Relaxed crystal structures

CdSe (P63mc), relaxed in PBE:
{"group": "P6_3mc", "cell": {"a": 4.383, "c": 7.153}, "sites": [["Cd", "2b", "1/3", "2/3", 0], ["Se", "2b", "1/3", "2/3", 0.3758]]}

CdS (P63mc), relaxed in PBE:
{"group": "P6_3mc", "cell": {"a": 4.197, "c": 6.828}, "sites": [["Cd", "2b", "1/3", "2/3", 0], ["S", "2b", "1/3", "2/3", 0.3765]]}

YN (P63/mmc), relaxed in PBE:
{"group": "P6_3/mmc", "cell": {"a": 4.027, "c": 4.917}, "sites": [["Y", "2c", "1/3", "2/3", 0.25], ["N", "2d", "1/3", "2/3", 0.75]]}

NdN (P63mc), relaxed in PBE:
{"group": "P6_3mc", "cell": {"a": 4.166, "c": 5.383}, "sites": [["Nd", "2b", "1/3", "2/3", 0], ["N", "2b", "1/3", "2/3", 0.4541]]}

SmN (P63mc), relaxed in PBE:
{"group": "P6_3mc", "cell": {"a": 4.117, "c": 5.194}, "sites": [["Sm", "2b", "1/3", "2/3", 0], ["N", "2b", "1/3", "2/3", 0.4662]]}

InCl (P63/mmc), relaxed in PBE:
{"group": "P6_3/mmc", "cell": {"a": 5.449, "c": 6.417}, "sites": [["In", "2c", "1/3", "2/3", 0.25], ["Cl", "2d", "1/3", "2/3", 0.75]]}
